Relaxed crystal structures

BaAl2Si2 (I4/mmm), relaxed in PBE:
{"group": "I4/mmm", "cell": {"a": 4.244, "c": 12.536}, "sites": [["Ba", "2a", 0, 0, 0], ["Al", "4d", 0, 0.5, 0.25], ["Si", "4e", 0, 0, 0.3643]]}

BaAlSi (P213), relaxed in PBE:
{"group": "P2_13", "cell": {"a": 6.966}, "sites": [["Ba", "4a", 0.1464, 0.1464, 0.1464], ["Si", "4a", 0.4245, 0.4245, 0.4245], ["Al", "4a", 0.8438, 0.8438, 0.8438]]}

Ba2ZnAlSi2 (P-6m2), relaxed in r2SCAN:
{"group": "P-6m2", "cell": {"a": 4.321, "c": 10.18}, "sites": [["Ba", "2g", 0, 0, 0.2399], ["Zn", "1c", "1/3", "2/3", 0], ["Si", "1e", "2/3", "1/3", 0], ["Al", "1d", "1/3", "2/3", 0.5], ["Si", "1f", "2/3", "1/3", 0.5]]}

Ba3Zn2AlSi3 (P-62m), relaxed in r2SCAN:
{"group": "P-62m", "cell": {"a": 7.497, "c": 5.034}, "sites": [["Ba", "3f", 0.6644, 0, 0], ["Al", "1b", 0, 0, 0.5], ["Zn", "2d", "1/3", "2/3", 0.5], ["Si", "3g", 0.3345, 0, 0.5]]}

KBa2Zn3Si3 (P-62m), relaxed in PBE:
{"group": "P-62m", "cell": {"a": 7.412, "c": 5.104}, "sites": [["K", "1a", 0, 0, 0], ["Ba", "2c", "1/3", "2/3", 0], ["Zn", "3g", 0.3276, 0, 0.5], ["Si", "3g", 0.6626, 0, 0.5]]}

BaInSi (P3m1), relaxed in PBE:
{"group": "P3m1", "cell": {"a": 4.544, "c": 5.218}, "sites": [["Ba", "1a", 0, 0, 0], ["In", "1b", "1/3", "2/3", 0.5324], ["Si", "1c", "2/3", "1/3", 0.4331]]}

Ba3CdAl2Si3 (P-62m), relaxed in r2SCAN:
{"group": "P-62m", "cell": {"a": 7.621, "c": 5.128}, "sites": [["Ba", "3f", 0.6672, 0, 0], ["Cd", "1b", 0, 0, 0.5], ["Al", "2d", "1/3", "2/3", 0.5], ["Si", "3g", 0.3477, 0, 0.5]]}

Ba3CdGa2Si3 (P-62m), relaxed in r2SCAN:
{"group": "P-62m", "cell": {"a": 7.536, "c": 5.11}, "sites": [["Ba", "3f", 0.663, 0, 0], ["Cd", "1b", 0, 0, 0.5], ["Ga", "2d", "1/3", "2/3", 0.5], ["Si", "3g", 0.3483, 0, 0.5]]}

BaSi3 (I4/mmm), relaxed in PBE:
{"group": "I4/mmm", "cell": {"a": 7.412, "c": 12.879}, "sites": [["Ba", "4e", 0, 0, 0.1808], ["Ba", "4d", 0, 0.5, 0.25], ["Si", "8i", 0.3409, 0, 0], ["Si", "16m", 0.3156, 0.3156, 0.092]]}

Ba2CdAlSi2 (P-6m2), relaxed in r2SCAN:
{"group": "P-6m2", "cell": {"a": 4.44, "c": 10.215}, "sites": [["Ba", "2g", 0, 0, 0.2465], ["Cd", "1c", "1/3", "2/3", 0], ["Si", "1e", "2/3", "1/3", 0], ["Al", "1d", "1/3", "2/3", 0.5], ["Si", "1f", "2/3", "1/3", 0.5]]}
